Relaxed point defects in BaZn2O3 (Immm)

Each is one defect in a periodic cell, named by the atoms that it adds and removes. Nearby atoms may have rearranged, and its site needn't be the most stable one. Unless it was free, the lattice is the bulk crystal's, which may come from another functional.

One interstitial Cl atom (Ba9ClO27Zn18, charge -1), loosely relaxed in r2SCAN:
55
Lattice="5.2958 6.4664 5.234 -5.2958 6.4664 5.234 5.2958 -6.4664 5.234" pbc="T T T"
Zn -1.722 2.166 2.002
Zn 1.739 2.155 2.001
O 1.767 -0.02 2.346
O 0.005 2.097 3.025
Ba 1.791 1.657 5.132
O -0.866 4.282 5.075
O 3.612 -4.252 5.226
O 3.613 -0.107 5.223
O 4.126 4.29 5.188
Ba 1.783 -2.176 5.257
Cl 1.643 4.301 5.891
Zn -0.305 4.281 6.991
Zn 3.574 -0.059 7.233
Zn 7.036 -0.048 7.237
Zn 3.593 4.288 7.185
Zn 7.043 4.286 7.191
Zn -0.002 8.635 7.263
O 3.513 -2.179 7.427
O 3.536 2.096 7.432
O 3.537 6.478 7.433
O 0.007 2.174 7.454
O 0.008 6.401 7.454
O 7.05 -2.178 7.61
O 7.06 2.126 7.585
O 1.778 0.019 8.175
O -1.766 8.571 8.204
O 1.778 8.557 8.176
O 5.3 0.007 8.26
O -1.812 4.285 8.257
O 5.316 4.287 8.264
Zn -1.708 2.168 8.46
Zn 5.233 2.199 8.472
Zn 1.776 2.266 8.466
Zn 1.776 6.308 8.463
Zn -1.707 6.402 8.459
Zn 5.241 6.376 8.467
Zn 1.816 -2.181 8.557
Zn 5.26 -2.178 8.584
O 1.995 4.287 8.593
Ba 7.08 0.453 10.372
Ba 0.046 4.281 10.45
Ba 0.051 0.003 10.468
Ba 3.468 0.112 10.453
O 1.735 2.144 10.508
O 5.242 2.219 10.488
O 1.735 6.429 10.507
O 5.249 6.364 10.486
Ba 3.476 8.463 10.452
Ba 0.04 8.576 10.472
O 1.686 10.752 10.499
Ba 3.531 4.287 10.616
Zn 5.297 6.404 12.494
O 5.347 4.287 12.757
O 3.533 6.469 13.438
Zn 3.54 4.286 13.84

One interstitial Cl atom (Ba9ClO27Zn18, charge +1), relaxed in r2SCAN:
55
Lattice="5.2958 6.4664 5.234 -5.2958 6.4664 5.234 5.2958 -6.4664 5.234" pbc="T T T"
Ba 0.01 0.013 0.013
Zn 1.766 2.126 2.006
Zn -1.697 2.197 2.023
O 1.766 -0.019 2.365
O 0.019 2.139 3.052
O 3.663 -4.214 5.248
O 3.664 -0.125 5.248
Ba 1.767 1.54 5.245
Ba 5.305 2.117 5.247
O -0.152 4.3 5.245
Cl 1.766 4.3 5.249
O 3.684 4.3 5.248
Ba -1.774 6.476 5.245
Zn 7.062 0.009 7.243
Zn 7.063 4.296 7.219
Zn 3.597 -0.066 7.255
Zn 0.022 4.296 7.295
Zn 3.508 4.296 7.298
Zn -0.068 8.664 7.257
O 7.062 -2.166 7.403
O 0.019 2.139 7.441
O 3.512 2.138 7.441
O 0.019 6.458 7.442
O 3.513 6.458 7.443
O 3.537 -2.167 7.515
O 7.061 2.148 7.602
O 1.766 -0.016 8.132
O 1.765 8.616 8.129
O -1.759 4.299 8.213
O 5.29 4.297 8.212
O 5.313 -0.008 8.287
O 1.765 4.3 8.327
O -1.784 8.607 8.287
Zn 5.319 -2.167 8.43
Zn 1.766 2.128 8.486
Zn -1.694 2.196 8.474
Zn 5.225 2.195 8.474
Zn -1.696 6.402 8.474
Zn 5.227 6.4 8.473
Zn 1.765 6.473 8.49
Ba 7.062 0.592 10.482
O 1.766 2.067 10.481
O 5.163 2.254 10.483
Ba 0.059 4.3 10.482
Ba 3.471 4.3 10.479
Ba 7.064 4.3 10.481
O 5.167 6.345 10.482
O 1.766 6.529 10.484
Ba 3.52 8.587 10.48
O 1.765 10.767 10.481
Zn 5.231 6.401 12.49
O 5.289 4.3 12.751
O 3.515 6.459 13.521
Zn 3.507 4.3 13.666
Zn 7.061 4.299 13.741

One interstitial Cl atom (Ba9ClO27Zn18, atomic moments summing to 0.9 μB), loosely relaxed in r2SCAN:
55
Lattice="5.2958 6.4664 5.234 -5.2958 6.4664 5.234 5.2958 -6.4664 5.234" pbc="T T T"
Zn -1.704 2.21 2.032
Zn 1.766 2.183 2.031
O 1.766 -0.004 2.35
O 0.013 2.124 3.053
O 3.644 -4.205 5.248
O 3.648 -0.132 5.246
Ba 1.763 1.544 5.242
O -0.653 4.299 5.238
O 4.198 4.299 5.24
Cl 1.775 4.313 5.267
Zn -0.003 4.297 7.154
Zn 3.537 4.296 7.158
Zn 7.061 4.298 7.204
Zn 3.588 -0.078 7.264
Zn 7.062 -0.05 7.268
Zn -0.062 8.673 7.267
O 0.016 2.129 7.436
O 3.515 2.131 7.434
O 0.016 6.469 7.436
O 3.514 6.465 7.435
O 3.529 -2.167 7.492
O 7.059 -2.167 7.466
O 7.062 2.135 7.588
O 1.765 0.001 8.15
O 1.766 8.596 8.148
O -1.761 4.3 8.233
O 5.294 4.299 8.237
O 5.306 0.009 8.286
O 1.765 4.299 8.277
O -1.779 8.593 8.291
Zn -1.699 2.214 8.463
Zn 1.766 2.185 8.466
Zn 5.229 2.212 8.464
Zn -1.701 6.388 8.461
Zn 1.767 6.412 8.468
Zn 5.23 6.388 8.461
Zn 5.29 -2.166 8.565
Ba 0.042 0.094 10.484
Ba 3.49 0.088 10.482
Ba 7.059 0.574 10.477
O 1.767 2.158 10.485
O 5.179 2.26 10.483
Ba 0.056 4.299 10.479
Ba 3.476 4.299 10.482
Ba 7.059 4.302 10.478
O 5.176 6.336 10.48
O 1.767 6.44 10.487
Ba 0.041 8.503 10.484
Ba 3.49 8.51 10.482
O 1.767 10.764 10.482
Zn 5.236 6.389 12.499
O 5.298 4.298 12.723
O 3.52 6.471 13.524
Zn 3.539 4.299 13.801
Zn 7.059 4.297 13.761
